Relaxed structures: Al0.8125Ga0.1875N/Al0.5Ga0.5N on AlN(0001)

Each layer is strained to the substrate's lattice, and an alloy is one quasirandom cell.

A superlattice of the two layers (Al33Ga15N48), relaxed in r2SCAN:
96
Lattice="6.204 0 0 -3.102 5.3728 0 0 0 30.4314" pbc="T T T"
N 3.097 1.792 0.619
N 0.002 1.793 0.679
N -1.551 4.477 0.674
N 1.549 4.474 0.677
Al 4.644 0.899 1.247
Al 1.556 0.899 1.254
Al -0.001 3.582 1.267
Al 3.1 3.574 1.253
N 1.555 0.897 3.144
N 4.647 0.898 3.143
N 3.101 3.576 3.147
N -0.001 3.582 3.157
Al -0.001 1.787 3.743
Al -1.554 4.48 3.745
Al 1.552 4.479 3.746
Al 3.1 1.79 3.759
N 0.001 1.751 5.63
N -1.585 4.499 5.632
N 1.582 4.496 5.638
N 3.099 1.789 5.66
Al 1.547 0.894 6.263
Al 4.654 0.897 6.253
Ga -0.004 3.58 6.27
Al 3.104 3.582 6.252
N 4.688 0.916 8.142
N 3.137 3.602 8.142
N 1.516 0.876 8.165
N -0.033 3.563 8.224
Al 0.001 1.784 8.807
Ga 3.103 1.791 8.802
Al -1.556 4.482 8.805
Ga 1.558 4.482 8.812
N -0.001 1.787 10.707
N -1.554 4.479 10.704
N 3.103 1.791 10.761
N 1.554 4.479 10.767
Al 1.545 0.891 11.324
Al 4.659 0.899 11.34
Al -0.007 3.579 11.319
Al 3.109 3.586 11.336
N 1.548 0.891 13.215
N 4.656 0.897 13.23
N -0.005 3.581 13.216
N 3.107 3.584 13.223
Al 0.004 1.792 13.824
Al 3.099 1.792 13.814
Al -1.551 4.478 13.83
Al 1.551 4.474 13.816
N 0.035 1.808 15.713
N 3.068 1.809 15.698
N 1.552 4.439 15.705
N -1.552 4.479 15.728
Al 1.556 0.896 16.33
Ga 4.649 0.895 16.342
Al 0 3.583 16.322
Al 3.102 3.578 16.325
N 1.589 0.914 18.227
N 3.102 3.542 18.22
N 0.002 3.585 18.21
N 4.618 0.912 18.293
Ga 0.01 1.793 18.891
Al 3.095 1.798 18.894
Ga -1.554 4.477 18.888
Ga 1.557 4.467 18.907
N 0.004 1.793 20.836
N 3.097 1.833 20.797
N -1.586 4.461 20.847
N 1.584 4.456 20.869
Ga 1.559 0.897 21.496
Ga 4.644 0.904 21.485
Ga -0.006 3.584 21.5
Al 3.107 3.575 21.483
N 4.652 0.936 23.448
N 3.142 3.559 23.384
N 1.553 0.894 23.464
N -0.036 3.563 23.454
Al 3.099 1.798 24.043
Ga 1.561 4.472 24.05
Al 0.004 1.79 24.053
Al -1.558 4.476 24.052
N 0.034 1.808 25.947
N 3.068 1.815 25.935
N 1.556 4.44 26.001
N -1.557 4.477 25.961
Al 1.554 0.896 26.568
Ga 4.65 0.905 26.59
Al -0.007 3.58 26.567
Al 3.109 3.576 26.585
N 1.587 0.915 28.47
N 4.619 0.917 28.541
N 3.105 3.539 28.481
N -0.003 3.58 28.454
Al 3.094 1.794 29.147
Ga -1.551 4.479 29.144
Ga 1.551 4.468 29.147
Ga 0.009 1.793 29.152
